Relaxed point defects in AgZn2GaO4 (I-42m)

Each is one defect in a periodic cell, named by the atoms that it adds and removes. Nearby atoms may have rearranged, and its site needn't be the most stable one. Unless it was free, the lattice is the bulk crystal's, which may come from another functional.

O in place of one Zn atom (Ag8Ga8O33Zn15, charge -4), relaxed in r2SCAN:
64
Lattice="-9.6783 0 0 0 -9.6783 0 -4.8391 -4.8391 8.5925" pbc="T T T"
O -1.776 -8.758 0.121
Ga -7.282 -7.231 0.071
Ag -9.713 -5.295 0.143
Ag -9.556 -9.61 0.545
O -6.154 -8.296 1.087
O -1.299 -3.515 1.059
O -6.144 -3.45 1.122
O -3.329 -1.454 1.123
O -3.391 -6.236 1.153
O -8.154 -1.456 1.18
O -8.091 -6.132 1.251
Zn -2.288 -9.599 2.022
Zn -7.03 -9.76 2.111
Zn -9.583 -2.559 2.139
Zn -4.714 -2.459 2.083
Zn -4.82 -7.236 2.165
Zn -7.153 -4.786 2.216
Zn -2.354 -4.832 2.157
O -10.761 -8.368 2.855
O -3.916 -8.747 2.964
O -10.596 -10.961 3.125
O -5.733 -10.873 3.146
O -3.819 -3.866 3.121
O -5.813 -5.879 3.203
O -8.484 -3.762 3.246
O -10.716 -5.555 3.266
O -8.065 -9.021 3.487
Ga -9.798 -9.462 4.029
Ag -2.501 -12.003 4.25
Ga -4.83 -9.674 4.24
Ag -2.407 -7.189 4.207
Ag -7.68 -7.063 4.198
Ga -4.819 -4.831 4.351
Ga -9.641 -4.696 4.392
Ag -7.295 -11.896 4.529
O -5.814 -8.578 5.345
O -8.877 -10.572 5.414
O -3.85 -10.648 5.495
O -3.758 -5.863 5.469
O -10.812 -3.752 5.5
O -5.81 -3.786 5.509
O -10.663 -8.625 5.59
O -8.611 -5.645 5.639
Zn -7.374 -9.523 6.091
Zn -9.926 -11.891 6.298
Zn -12.12 -9.585 6.419
Zn -4.792 -7.299 6.412
Zn -9.649 -7.185 6.388
Zn -4.851 -12.039 6.521
Zn -12.117 -4.799 6.509
Zn -7.154 -4.677 6.776
O -8.553 -12.87 7.214
O -6.372 -10.916 7.255
O -8.233 -8.217 7.374
O -6.115 -6.277 7.384
O -13.147 -13.092 7.492
O -11.202 -10.986 7.472
O -13.174 -8.31 7.511
O -11.069 -6.206 7.45
Ga -7.406 -11.993 8.375
Ag -9.596 -9.684 8.438
Ga -7.127 -7.277 8.529
Ag -9.491 -4.826 8.523
Ga -12.047 -7.311 8.558

O in place of one Zn atom (Ag8Ga8O33Zn15, charge +1, atomic moments summing to 1 μB), loosely relaxed in r2SCAN:
64
Lattice="-9.6783 0 0 0 -9.6783 0 -4.8391 -4.8391 8.5925" pbc="T T T"
Ga -7.243 -7.286 0.058
Ag -9.731 -9.589 0.233
Ag -9.54 -4.979 0.398
O -6.136 -8.34 1.131
O -6.229 -3.429 1.069
O -1.337 -3.397 1.058
O -8.261 -1.42 1.094
O -3.451 -1.446 1.077
O -1.687 -8.417 1.24
O -3.411 -6.185 1.195
O -8.089 -6.267 1.33
Zn -7.164 -9.791 2.086
Zn -4.822 -7.258 2.093
Zn -2.47 -4.631 2.063
Zn -9.631 -2.413 2.144
Zn -4.877 -2.421 2.06
Zn -7.204 -4.727 2.15
Zn -2.558 -9.971 2.325
O -10.787 -7.821 2.421
O -5.77 -10.716 3.124
O -5.814 -5.838 3.146
O -3.865 -3.721 3.113
O -10.698 -10.785 3.182
O -8.431 -8.922 3.244
O -3.742 -8.629 3.225
O -8.622 -3.77 3.18
O -11.061 -5.399 3.477
Ag -7.361 -7.242 3.647
Ag -2.411 -7.075 3.82
Ga -9.7 -9.676 4.3
Ga -4.866 -9.663 4.333
Ga -4.769 -4.815 4.284
Ga -9.624 -4.743 4.397
Ag -7.201 -12.031 4.473
Ag -12.084 -2.558 4.486
O -5.942 -8.529 5.314
O -3.668 -5.998 5.264
O -10.764 -8.615 5.379
O -8.553 -5.907 5.359
O -8.682 -10.67 5.538
O -3.831 -10.679 5.471
O -5.757 -3.843 5.494
O -10.569 -3.778 5.676
Zn -9.668 -7.262 6.329
Zn -12.097 -9.642 6.428
Zn -7.218 -9.626 6.371
Zn -4.826 -7.272 6.378
Zn -7.22 -4.856 6.399
Zn -12.091 -4.823 6.422
Zn -4.795 -12.078 6.494
Zn -9.644 -12.011 6.581
O -8.233 -8.217 7.343
O -11.111 -6.29 7.323
O -8.162 -13.092 7.434
O -13.223 -8.342 7.433
O -6.115 -6.164 7.414
O -13.127 -13.165 7.497
O -11.136 -11.05 7.466
O -6.154 -10.975 7.478
Ag -9.622 -9.637 8.431
Ag -9.653 -4.897 8.39
Ga -12.129 -7.293 8.495
Ga -7.199 -7.216 8.49
Ga -7.258 -11.964 8.559

O in place of one Zn atom (Ag8Ga8O33Zn15, charge -1, atomic moments summing to 1 μB), relaxed in r2SCAN:
64
Lattice="-9.6783 0 0 0 -9.6783 0 -4.8391 -4.8391 8.5925" pbc="T T T"
Ag -4.789 -4.885 0.023
Ga -7.229 -7.249 0.06
Ag -9.65 -5.239 0.1
O -1.774 -8.8 0.184
Ag -9.61 -9.659 0.5
O -6.085 -8.325 1.066
O -1.298 -3.514 1.113
O -8.195 -1.426 1.127
O -3.396 -1.439 1.138
O -3.336 -6.292 1.221
O -8.066 -6.13 1.203
O -6.195 -3.421 1.162
Zn -2.395 -9.631 2.008
Zn -7.02 -9.767 2.086
Zn -4.771 -2.447 2.126
Zn -4.878 -7.23 2.154
Zn -7.191 -4.797 2.231
Zn -2.354 -4.793 2.152
Zn -9.578 -2.532 2.159
O -10.956 -8.225 2.859
O -10.629 -10.797 2.975
O -8.349 -8.814 3.017
O -3.806 -3.832 3.134
O -5.746 -10.782 3.173
O -3.849 -8.587 3.228
O -5.84 -5.884 3.217
O -8.588 -3.81 3.26
O -10.895 -5.614 3.486
Ga -9.803 -9.412 3.992
Ag -2.431 -7.17 4.002
Ag -2.405 -11.978 4.209
Ag -7.663 -7.187 4.195
Ga -4.858 -9.673 4.35
Ga -4.793 -4.852 4.321
Ga -9.636 -4.736 4.483
Ag -7.238 -12.013 4.577
O -8.786 -10.498 5.263
O -3.659 -5.985 5.326
O -5.913 -8.561 5.37
O -3.823 -10.678 5.509
O -10.717 -8.587 5.481
O -5.745 -3.839 5.538
O -10.771 -3.704 5.53
O -8.566 -5.733 5.637
Zn -9.822 -11.818 6.254
Zn -7.371 -9.56 6.254
Zn -12.086 -9.62 6.444
Zn -4.807 -7.311 6.423
Zn -9.645 -7.249 6.435
Zn -4.79 -12.073 6.541
Zn -12.087 -4.812 6.479
Zn -7.131 -4.727 6.744
O -8.437 -12.841 7.147
O -6.32 -10.943 7.282
O -11.133 -11.012 7.447
O -11.053 -6.216 7.425
O -13.148 -8.303 7.456
O -8.263 -8.25 7.457
O -6.059 -6.273 7.49
O -13.146 -13.182 7.56
Ga -7.359 -11.994 8.402
Ag -9.438 -4.799 8.409
Ga -12.049 -7.307 8.536
Ga -7.155 -7.287 8.588

O in place of one Zn atom (Ag8Ga8O33Zn15, charge -3, atomic moments summing to 0.9 μB), relaxed in r2SCAN:
64
Lattice="-9.6783 0 0 0 -9.6783 0 -4.8391 -4.8391 8.5925" pbc="T T T"
Ga -7.27 -7.235 0.08
Ag -9.695 -5.288 0.12
O -1.796 -8.781 0.16
Ag -9.555 -9.624 0.488
O -6.129 -8.304 1.089
O -6.163 -3.457 1.139
O -1.301 -3.509 1.062
O -3.353 -1.455 1.127
O -3.369 -6.267 1.192
O -8.16 -1.458 1.169
O -8.101 -6.14 1.252
Zn -2.305 -9.615 2.005
Zn -7.036 -9.766 2.092
Zn -2.373 -4.789 2.128
Zn -9.589 -2.534 2.128
Zn -4.734 -2.466 2.093
Zn -4.841 -7.243 2.17
Zn -7.173 -4.796 2.233
O -10.767 -8.31 2.841
O -10.611 -10.882 3.064
O -5.717 -10.83 3.137
O -3.84 -8.662 3.102
O -3.816 -3.852 3.134
O -5.819 -5.881 3.212
O -8.537 -3.769 3.245
O -10.799 -5.556 3.33
O -8.099 -8.982 3.418
Ga -9.775 -9.462 4.034
Ag -2.339 -7.178 4.057
Ag -2.47 -11.977 4.233
Ag -7.68 -7.081 4.24
Ga -4.831 -9.676 4.275
Ga -4.808 -4.84 4.351
Ga -9.651 -4.696 4.418
Ag -7.275 -11.912 4.525
O -8.874 -10.558 5.397
O -5.831 -8.586 5.364
O -3.705 -5.923 5.4
O -3.839 -10.662 5.503
O -10.725 -8.599 5.52
O -5.796 -3.803 5.519
O -10.817 -3.736 5.505
O -8.622 -5.658 5.644
Zn -7.37 -9.539 6.129
Zn -9.914 -11.883 6.305
Zn -12.113 -9.61 6.446
Zn -4.792 -7.297 6.412
Zn -9.656 -7.216 6.4
Zn -4.838 -12.049 6.526
Zn -12.12 -4.812 6.496
Zn -7.158 -4.686 6.771
O -8.531 -12.865 7.2
O -6.367 -10.931 7.269
O -8.253 -8.23 7.392
O -6.117 -6.281 7.384
O -11.071 -6.222 7.436
O -13.128 -13.102 7.494
O -11.177 -10.983 7.492
O -13.169 -8.311 7.496
Ga -7.401 -12.004 8.388
Ag -9.583 -9.698 8.501
Ga -7.14 -7.272 8.531
Ag -9.484 -4.829 8.486
Ga -12.047 -7.319 8.556

O in place of one Ga atom (Ag8Ga7O33Zn16, charge +1, atomic moments summing to 1.9 μB), loosely relaxed in r2SCAN:
64
Lattice="-9.6783 0 0 0 -9.6783 0 -4.8391 -4.8391 8.5925" pbc="T T T"
Ga -7.333 -7.329 0.08
Ga -2.366 -2.364 0.06
Ag -9.691 -9.688 0.555
O -1.462 -8.204 1.057
O -3.459 -6.23 1.131
O -6.233 -3.455 1.13
O -8.209 -1.456 1.061
O -3.502 -1.392 1.149
O -6.206 -8.303 1.176
O -8.306 -6.199 1.172
O -1.392 -3.498 1.151
Zn -2.512 -9.606 2.116
Zn -9.609 -2.505 2.12
Zn -7.203 -9.75 2.163
Zn -9.755 -7.194 2.157
Zn -4.834 -7.242 2.157
Zn -2.447 -4.851 2.154
Zn -7.248 -4.829 2.157
Zn -4.857 -2.439 2.156
O -10.645 -10.639 2.651
O -8.654 -8.644 2.806
O -5.875 -10.747 3.186
O -3.815 -8.621 3.175
O -10.751 -5.867 3.181
O -5.875 -5.87 3.157
O -8.621 -3.808 3.179
O -3.799 -3.792 3.154
Ag -2.224 -2.236 3.94
Ag -7.381 -7.391 4.024
Ga -4.834 -9.691 4.303
Ga -9.693 -4.831 4.301
Ga -4.835 -4.828 4.286
Ag -7.419 -11.947 4.487
Ag -11.955 -7.41 4.469
O -9.711 -9.696 4.903
O -3.8 -10.8 5.384
O -5.846 -8.582 5.401
O -3.802 -5.874 5.411
O -8.586 -5.845 5.399
O -10.804 -3.798 5.383
O -5.879 -3.797 5.413
O -8.85 -10.523 5.744
O -10.538 -8.835 5.742
Zn -4.823 -12.159 6.438
Zn -4.852 -7.195 6.438
Zn -7.2 -4.851 6.437
Zn -12.163 -4.819 6.438
Zn -9.831 -12.19 6.486
Zn -12.195 -9.827 6.491
Zn -7.177 -9.534 6.468
Zn -9.538 -7.17 6.471
O -8.296 -13.09 7.32
O -6.261 -11.056 7.311
O -13.09 -8.288 7.321
O -11.06 -6.255 7.313
O -11.174 -11.171 7.476
O -8.208 -8.203 7.459
O -6.149 -6.147 7.533
O -13.241 -13.238 7.57
Ga -7.318 -12.027 8.48
Ag -9.685 -9.683 8.497
Ag -4.831 -9.677 8.533
Ga -12.032 -7.309 8.484
Ag -9.686 -4.827 8.542

O in place of one Ga atom (Ag8Ga7O33Zn16, charge +3, atomic moments summing to 1.9 μB), loosely relaxed in r2SCAN:
64
Lattice="-9.6783 0 0 0 -9.6783 0 -4.8391 -4.8391 8.5925" pbc="T T T"
Ag -0.01 -4.67 0.015
Ag -4.927 -0.116 0.041
Ga -7.386 -7.324 0.185
Ga -2.366 -2.302 0.221
Ag -9.756 -9.71 0.456
O -1.511 -8.257 0.922
O -8.285 -1.482 0.947
O -6.142 -3.485 0.97
O -3.408 -6.206 1.088
O -6.1 -8.222 1.21
O -8.308 -6.06 1.199
O -1.386 -3.385 1.371
O -3.422 -1.319 1.376
O -8.688 -8.641 1.771
Zn -7.088 -9.779 1.995
Zn -9.874 -7.043 1.96
Zn -2.538 -9.413 2.138
Zn -4.752 -7.158 2.167
Zn -2.438 -4.899 2.158
Zn -7.195 -4.756 2.161
Zn -9.488 -2.516 2.154
Zn -4.911 -2.417 2.151
O -10.562 -10.559 3.02
O -5.892 -5.856 3.129
O -5.942 -10.74 3.204
O -3.833 -3.795 3.168
O -3.765 -8.503 3.316
O -10.77 -5.919 3.252
O -8.528 -3.747 3.271
Ag -7.503 -7.524 3.818
Ag -2.45 -2.498 4.09
O -10.724 -10.762 4.349
Ga -4.873 -9.65 4.295
Ga -9.608 -4.873 4.295
Ga -4.927 -4.823 4.299
Ag -7.51 -11.797 4.758
Ag -11.987 -7.327 4.806
O -3.8 -10.8 5.303
O -8.506 -5.953 5.335
O -10.772 -3.833 5.342
O -5.945 -8.547 5.366
O -3.851 -5.852 5.407
O -5.905 -3.784 5.456
O -10.611 -8.651 5.625
Zn -12.086 -9.82 6.33
Zn -9.508 -7.237 6.407
Zn -4.913 -7.201 6.42
Zn -7.204 -4.901 6.43
Zn -12.157 -4.802 6.447
Zn -9.842 -12.269 6.543
Zn -4.765 -12.166 6.452
Zn -7.084 -9.536 6.577
O -8.557 -10.791 6.761
O -13.136 -8.317 7.225
O -11.059 -6.244 7.273
O -8.348 -13.339 7.402
O -6.025 -11.06 7.431
O -13.138 -13.186 7.509
O -11.216 -11.138 7.523
O -8.17 -8.117 7.593
O -6.061 -6.081 7.709
Ag -9.741 -9.631 8.155
Ga -7.435 -11.956 8.254
Ga -12.057 -7.352 8.371

O in place of one Ga atom (Ag8Ga7O33Zn16, charge -1), loosely relaxed in r2SCAN:
64
Lattice="-9.6783 0 0 0 -9.6783 0 -4.8391 -4.8391 8.5925" pbc="T T T"
Ga -7.32 -7.315 0.087
Ga -2.371 -2.359 0.053
Ag -9.684 -9.684 0.18
O -6.168 -8.29 1.143
O -1.473 -8.181 1.082
O -8.297 -6.158 1.135
O -3.47 -6.205 1.15
O -1.388 -3.504 1.111
O -8.178 -1.456 1.099
O -3.509 -1.376 1.118
O -6.202 -3.458 1.17
Zn -2.416 -9.622 2.116
Zn -9.738 -7.255 2.138
Zn -9.629 -2.414 2.104
Zn -7.272 -9.706 2.159
Zn -4.84 -7.24 2.167
Zn -7.244 -4.841 2.168
Zn -2.434 -4.826 2.154
Zn -4.828 -2.414 2.17
O -10.709 -10.707 2.752
O -8.611 -8.576 2.828
O -8.628 -3.789 3.146
O -5.867 -10.715 3.174
O -3.788 -8.614 3.158
O -10.742 -5.863 3.159
O -5.882 -5.878 3.162
O -3.806 -3.8 3.154
Ag -11.901 -11.926 4.076
Ag -7.383 -7.497 4.204
Ga -4.808 -9.674 4.282
Ga -9.683 -4.822 4.265
Ga -4.842 -4.839 4.276
Ag -7.431 -11.916 4.427
Ag -11.906 -7.429 4.447
O -9.841 -9.807 4.962
O -3.827 -10.761 5.423
O -3.792 -5.877 5.403
O -8.605 -5.812 5.405
O -10.757 -3.844 5.422
O -5.883 -3.789 5.398
O -5.772 -8.608 5.46
O -8.855 -10.548 5.767
O -10.568 -8.83 5.807
Zn -4.847 -12.129 6.425
Zn -7.209 -9.525 6.425
Zn -9.526 -7.189 6.432
Zn -12.134 -4.844 6.435
Zn -7.229 -4.817 6.423
Zn -9.833 -12.187 6.506
Zn -12.207 -9.821 6.537
Zn -4.808 -7.2 6.463
O -6.32 -11.069 7.288
O -11.069 -6.306 7.306
O -13.147 -13.14 7.442
O -8.304 -13.095 7.355
O -13.1 -8.29 7.389
O -6.222 -6.201 7.423
O -11.143 -11.141 7.499
O -8.218 -8.213 7.461
Ga -7.327 -12.033 8.523
Ag -9.676 -9.665 8.526
Ag -4.88 -9.736 8.513
Ga -12.027 -7.312 8.544
Ag -9.727 -4.86 8.517

O in place of one Ga atom (Ag8Ga7O33Zn16, charge -3), loosely relaxed in r2SCAN:
64
Lattice="-9.6783 0 0 0 -9.6783 0 -4.8391 -4.8391 8.5925" pbc="T T T"
Ag -9.629 -9.626 0.227
Ga -2.31 -2.281 0.164
O -6.176 -8.268 1.035
O -8.265 -6.146 1.03
O -1.528 -8.233 1.141
O -3.48 -6.202 1.127
O -6.195 -3.464 1.144
O -8.231 -1.505 1.163
O -1.353 -3.347 1.343
O -3.372 -1.325 1.343
Zn -9.714 -7.177 2.022
Zn -7.236 -9.668 2.068
Zn -4.898 -7.221 2.101
Zn -7.228 -4.871 2.115
Zn -2.409 -4.864 2.111
Zn -4.88 -2.374 2.131
Zn -2.359 -9.552 2.333
Zn -9.564 -2.35 2.332
O -8.711 -8.637 2.621
O -3.993 -3.976 2.99
O -5.866 -10.662 3.119
O -10.699 -5.846 3.102
O -10.559 -10.552 3.179
O -3.894 -8.573 3.162
O -5.985 -5.976 3.185
O -8.591 -3.869 3.164
Ag -2.755 -2.741 4.129
Ag -7.593 -7.783 4.22
Ga -4.912 -9.613 4.327
Ga -9.632 -4.912 4.307
Ga -4.94 -4.937 4.283
Ag -7.463 -11.913 4.401
Ag -11.935 -7.491 4.364
O -10.993 -10.985 4.561
O -8.522 -5.9 5.42
O -3.804 -5.864 5.406
O -5.873 -3.803 5.401
O -3.938 -10.641 5.491
O -5.867 -8.522 5.499
O -10.646 -3.941 5.484
O -10.6 -8.436 5.725
O -8.456 -10.583 5.753
Zn -9.743 -11.936 6.111
Zn -11.942 -9.716 6.131
Zn -4.859 -12.097 6.425
Zn -12.097 -4.853 6.428
Zn -7.238 -4.811 6.442
Zn -4.796 -7.198 6.492
Zn -7.167 -9.561 6.614
Zn -9.548 -7.161 6.566
O -8.296 -13.082 7.325
O -11.135 -11.122 7.322
O -13.158 -13.15 7.402
O -13.085 -8.277 7.364
O -6.131 -11.07 7.546
O -11.067 -6.131 7.538
O -6.175 -6.148 7.504
O -8.169 -8.152 7.644
Ag -9.722 -9.712 8.339
Ga -12.109 -12.096 8.523
Ga -7.339 -12.07 8.518
Ga -12.059 -7.316 8.541
Ag -4.869 -9.482 8.591
Ag -9.5 -4.845 8.559

O in place of one Ga atom (Ag8Ga7O33Zn16, charge -5), loosely relaxed in r2SCAN:
64
Lattice="-9.6783 0 0 0 -9.6783 0 -4.8391 -4.8391 8.5925" pbc="T T T"
Ag -9.57 -9.504 0.134
Ag -0.142 -4.701 0.104
Ga -7.21 -2.47 0.062
Ga -2.2 -2.116 0.372
O -1.656 -7.965 0.899
O -8.3 -6.211 1.019
O -6.267 -8.3 1.108
O -3.571 -6.16 1.164
O -6.232 -3.538 1.247
O -8.148 -1.52 1.283
O -3.719 -1.357 1.261
O -1.421 -3.501 1.405
O -1.185 -0.957 1.612
Zn -2.577 -9.385 1.931
Zn -9.842 -7.23 1.94
Zn -4.936 -7.194 2.063
Zn -7.381 -9.647 2.187
Zn -7.282 -4.983 2.179
Zn -2.501 -4.904 2.204
Zn -4.942 -2.437 2.28
Zn -9.603 -2.298 2.441
O -8.794 -8.544 2.815
O -3.921 -8.551 3.105
O -8.597 -3.995 3.148
O -5.951 -10.673 3.248
O -10.775 -5.94 3.163
O -5.914 -5.938 3.227
O -3.819 -3.77 3.238
Ag -11.847 -11.745 3.99
O -9.633 -11.311 4.284
Ga -4.853 -9.631 4.296
Ag -11.844 -7.736 4.287
Ag -7.524 -7.714 4.297
Ga -9.683 -4.936 4.294
Ga -4.837 -4.885 4.299
Ag -7.481 -11.899 4.58
O -3.743 -10.674 5.338
O -8.597 -5.93 5.44
O -3.769 -5.944 5.372
O -10.772 -3.963 5.41
O -5.86 -3.785 5.375
O -5.776 -8.55 5.49
O -10.561 -8.56 5.76
Zn -9.753 -11.954 6.131
Zn -4.742 -12.11 6.324
Zn -11.983 -9.64 6.413
Zn -12.071 -4.964 6.389
Zn -7.194 -4.911 6.416
Zn -4.758 -7.193 6.534
Zn -7.126 -9.395 6.648
Zn -9.523 -7.244 6.649
O -8.524 -10.624 7.011
O -8.268 -13.173 7.194
O -13.133 -13.222 7.343
O -11.221 -11.2 7.296
O -5.977 -11.033 7.327
O -6.107 -6.153 7.449
O -13.094 -8.295 7.48
O -11.064 -6.208 7.551
O -8.026 -7.963 7.689
Ga -7.493 -11.786 8.227
Ag -9.545 -14.383 8.481
Ga -12.148 -12.157 8.521
Ag -9.799 -9.501 8.473

O in place of one Ga atom (Ag8Ga7O33Zn16, charge +2, atomic moments summing to 0.9 μB), loosely relaxed in r2SCAN:
64
Lattice="-9.6783 0 0 0 -9.6783 0 -4.8391 -4.8391 8.5925" pbc="T T T"
Ag -0.114 -4.708 0.024
Ag -4.881 -0.115 0.025
Ga -7.407 -7.341 0.223
Ga -2.355 -2.29 0.185
Ag -9.736 -9.697 0.403
O -6.077 -3.555 0.926
O -1.564 -8.198 0.965
O -8.193 -1.525 1.019
O -3.447 -6.136 1.095
O -6.063 -8.229 1.166
O -8.314 -6.011 1.161
O -1.375 -3.338 1.366
O -3.421 -1.332 1.354
O -8.618 -8.565 1.826
Zn -7.086 -9.769 1.993
Zn -9.869 -7.058 1.954
Zn -2.501 -9.446 2.142
Zn -4.896 -2.429 2.149
Zn -4.766 -7.145 2.151
Zn -2.432 -4.851 2.152
Zn -7.2 -4.759 2.169
Zn -9.493 -2.448 2.178
O -10.535 -10.504 3.051
O -5.902 -5.859 3.145
O -5.953 -10.775 3.202
O -3.836 -8.552 3.231
O -10.733 -5.843 3.181
O -3.835 -3.793 3.173
O -8.516 -3.714 3.273
Ag -7.532 -7.55 3.803
Ag -2.444 -2.477 4.124
Ga -4.893 -9.662 4.28
Ga -4.89 -4.856 4.307
Ga -9.606 -4.849 4.28
O -10.701 -10.708 4.428
Ag -11.929 -7.429 4.549
Ag -7.48 -11.819 4.771
O -3.838 -10.779 5.332
O -8.517 -5.947 5.318
O -5.963 -8.561 5.355
O -3.81 -5.892 5.397
O -10.755 -3.845 5.368
O -5.886 -3.804 5.447
O -10.631 -8.676 5.736
Zn -12.133 -9.798 6.351
Zn -9.537 -7.216 6.378
Zn -4.87 -7.228 6.401
Zn -12.146 -4.852 6.434
Zn -7.197 -4.919 6.417
Zn -4.764 -12.184 6.454
Zn -9.875 -12.263 6.565
Zn -7.094 -9.524 6.584
O -8.615 -10.747 6.906
O -13.167 -8.341 7.301
O -11.042 -6.259 7.311
O -8.332 -13.304 7.356
O -6.08 -11.085 7.384
O -13.106 -13.182 7.487
O -11.225 -11.116 7.559
O -8.216 -8.135 7.606
O -6.098 -6.138 7.615
Ag -9.749 -9.637 8.179
Ga -7.45 -11.963 8.317
Ga -12.053 -7.367 8.394

O in place of one Ga atom (Ag8Ga7O33Zn16, charge -2, atomic moments summing to 0.9 μB), loosely relaxed in r2SCAN:
64
Lattice="-9.6783 0 0 0 -9.6783 0 -4.8391 -4.8391 8.5925" pbc="T T T"
Ag -0.041 -4.696 0.049
Ag -4.709 -0.024 0.015
Ga -2.329 -2.298 0.142
Ag -9.622 -9.621 0.189
O -6.192 -8.264 1.056
O -1.5 -8.222 1.136
O -8.273 -6.182 1.06
O -3.474 -6.193 1.13
O -6.198 -3.472 1.134
O -8.217 -1.483 1.143
O -1.371 -3.344 1.342
O -3.375 -1.351 1.346
Zn -7.24 -9.663 2.096
Zn -9.699 -7.217 2.086
Zn -4.89 -7.217 2.095
Zn -7.225 -4.883 2.105
Zn -2.42 -4.861 2.123
Zn -4.886 -2.404 2.133
Zn -2.423 -9.516 2.246
Zn -9.521 -2.412 2.242
O -8.72 -8.686 2.725
O -5.861 -10.679 3.111
O -10.616 -10.61 3.095
O -10.7 -5.838 3.106
O -3.926 -3.912 3.065
O -3.889 -8.569 3.153
O -5.957 -5.953 3.181
O -8.578 -3.872 3.153
Ag -7.569 -7.641 4.216
Ag -2.643 -2.639 4.223
Ga -4.897 -9.631 4.3
Ga -9.639 -4.886 4.295
Ga -4.92 -4.917 4.291
Ag -7.457 -11.919 4.395
Ag -11.933 -7.467 4.368
O -10.855 -10.842 4.466
O -3.875 -10.703 5.411
O -8.57 -5.859 5.449
O -3.801 -5.869 5.407
O -10.704 -3.864 5.413
O -5.88 -3.801 5.403
O -5.844 -8.562 5.48
O -10.659 -8.483 5.74
O -8.486 -10.624 5.751
Zn -9.69 -11.992 6.247
Zn -12.025 -9.676 6.268
Zn -4.869 -12.1 6.426
Zn -12.098 -4.861 6.429
Zn -7.236 -4.806 6.45
Zn -9.564 -7.202 6.522
Zn -4.812 -7.202 6.473
Zn -7.191 -9.56 6.556
O -11.153 -11.134 7.313
O -13.151 -13.143 7.379
O -8.3 -13.108 7.379
O -13.128 -8.281 7.4
O -6.142 -11.061 7.512
O -6.184 -6.158 7.499
O -11.062 -6.146 7.501
O -8.18 -8.164 7.609
Ag -9.721 -9.719 8.348
Ga -12.12 -12.108 8.53
Ga -7.32 -12.055 8.525
Ga -12.053 -7.31 8.532

O in place of one Ga atom (Ag8Ga7O33Zn16, charge -4, atomic moments summing to 1 μB), loosely relaxed in r2SCAN:
64
Lattice="-9.6783 0 0 0 -9.6783 0 -4.8391 -4.8391 8.5925" pbc="T T T"
Ga -7.21 -2.47 0.031
Ag -0.128 -4.686 0.12
Ag -9.61 -9.521 0.198
Ga -2.213 -2.125 0.366
O -1.636 -7.97 0.907
O -8.301 -6.207 1.032
O -6.256 -8.301 1.124
O -3.574 -6.159 1.146
O -6.193 -3.558 1.175
O -8.146 -1.508 1.251
O -3.698 -1.345 1.273
O -1.431 -3.488 1.412
O -1.163 -0.942 1.585
Zn -2.584 -9.384 1.946
Zn -9.837 -7.197 1.97
Zn -4.926 -7.199 2.083
Zn -7.353 -9.657 2.204
Zn -7.268 -4.964 2.165
Zn -2.507 -4.903 2.205
Zn -4.946 -2.435 2.262
Zn -9.592 -2.302 2.434
O -8.811 -8.575 2.776
O -3.9 -8.547 3.13
O -8.594 -3.984 3.137
O -10.789 -5.929 3.176
O -5.911 -5.924 3.216
O -3.826 -3.764 3.227
O -5.949 -10.691 3.252
Ag -11.843 -11.823 3.993
Ag -7.531 -7.701 4.244
O -9.642 -11.312 4.283
Ga -4.848 -9.642 4.297
Ag -11.825 -7.717 4.344
Ga -9.686 -4.918 4.29
Ga -4.843 -4.875 4.299
Ag -7.501 -11.919 4.586
O -3.743 -10.695 5.339
O -8.587 -5.919 5.418
O -3.777 -5.93 5.38
O -10.778 -3.956 5.421
O -5.86 -3.77 5.38
O -5.79 -8.549 5.468
O -10.551 -8.597 5.809
Zn -9.765 -11.961 6.137
Zn -4.742 -12.111 6.348
Zn -12.018 -9.658 6.398
Zn -12.087 -4.952 6.403
Zn -7.195 -4.9 6.404
Zn -4.77 -7.197 6.515
Zn -7.102 -9.389 6.648
Zn -9.529 -7.211 6.605
O -8.522 -10.617 7.011
O -8.267 -13.163 7.194
O -11.213 -11.19 7.328
O -5.984 -11.019 7.336
O -13.172 -13.25 7.411
O -13.106 -8.295 7.464
O -11.059 -6.202 7.535
O -6.12 -6.155 7.455
O -8.052 -7.968 7.687
Ga -7.478 -11.799 8.232
Ag -9.753 -9.518 8.405
Ag -9.551 -14.383 8.482
Ga -12.147 -12.162 8.545

Ag in place of one O atom (Ag9Ga8O31Zn16, charge +1), loosely relaxed in r2SCAN:
64
Lattice="-9.6783 0 0 0 -9.6783 0 -4.8391 -4.8391 8.5925" pbc="T T T"
Ga -7.244 -7.248 0.025
Ag -4.847 -4.823 0.039
Ga -2.401 -2.41 0.04
Ag -4.806 -0.104 0.025
O -6.152 -8.249 1.141
O -8.252 -6.136 1.113
O -1.397 -8.225 1.157
O -3.431 -6.253 1.172
O -6.254 -3.42 1.193
O -1.383 -3.395 1.233
O -8.23 -1.381 1.179
O -3.38 -1.394 1.235
Zn -9.92 -6.708 1.891
Zn -6.782 -9.875 2.008
Ag -9.065 -9.004 2.069
Zn -2.512 -4.773 2.134
Zn -4.77 -2.497 2.143
Zn -2.413 -9.637 2.221
Zn -4.822 -7.212 2.213
Zn -7.215 -4.829 2.21
Zn -9.638 -2.413 2.223
O -3.834 -8.652 3.149
O -8.658 -3.847 3.145
O -5.712 -10.837 3.233
O -10.611 -10.608 3.201
O -5.974 -5.975 3.249
O -10.844 -5.728 3.211
O -3.872 -3.871 3.197
Ag -7.677 -7.704 3.962
Ag -12.064 -2.399 4.239
Ag -7.327 -12.047 4.34
Ga -4.908 -4.903 4.333
Ga -9.676 -4.831 4.337
Ga -4.799 -9.675 4.35
Ag -12.048 -7.313 4.37
Ga -9.568 -9.584 4.46
O -5.931 -8.629 5.377
O -8.618 -5.958 5.358
O -3.803 -10.695 5.517
O -3.835 -5.877 5.483
O -10.692 -3.829 5.5
O -5.887 -3.83 5.476
O -8.664 -10.713 5.601
O -10.692 -8.657 5.589
Zn -4.853 -12.102 6.414
Zn -4.871 -7.308 6.381
Zn -12.093 -4.86 6.419
Zn -7.311 -4.881 6.372
Zn -9.708 -12.122 6.496
Zn -12.085 -9.704 6.501
Zn -7.24 -9.647 6.477
Zn -9.642 -7.235 6.491
O -8.302 -13.189 7.423
O -13.09 -13.095 7.436
O -6.251 -11.102 7.425
O -13.146 -8.279 7.422
O -6.284 -6.284 7.388
O -11.089 -6.245 7.433
O -11.064 -11.081 7.469
O -8.265 -8.27 7.488
Ag -4.852 -4.873 8.123
Ga -7.317 -12.121 8.548
Ag -4.945 -9.61 8.522
Ga -12.112 -7.286 8.576
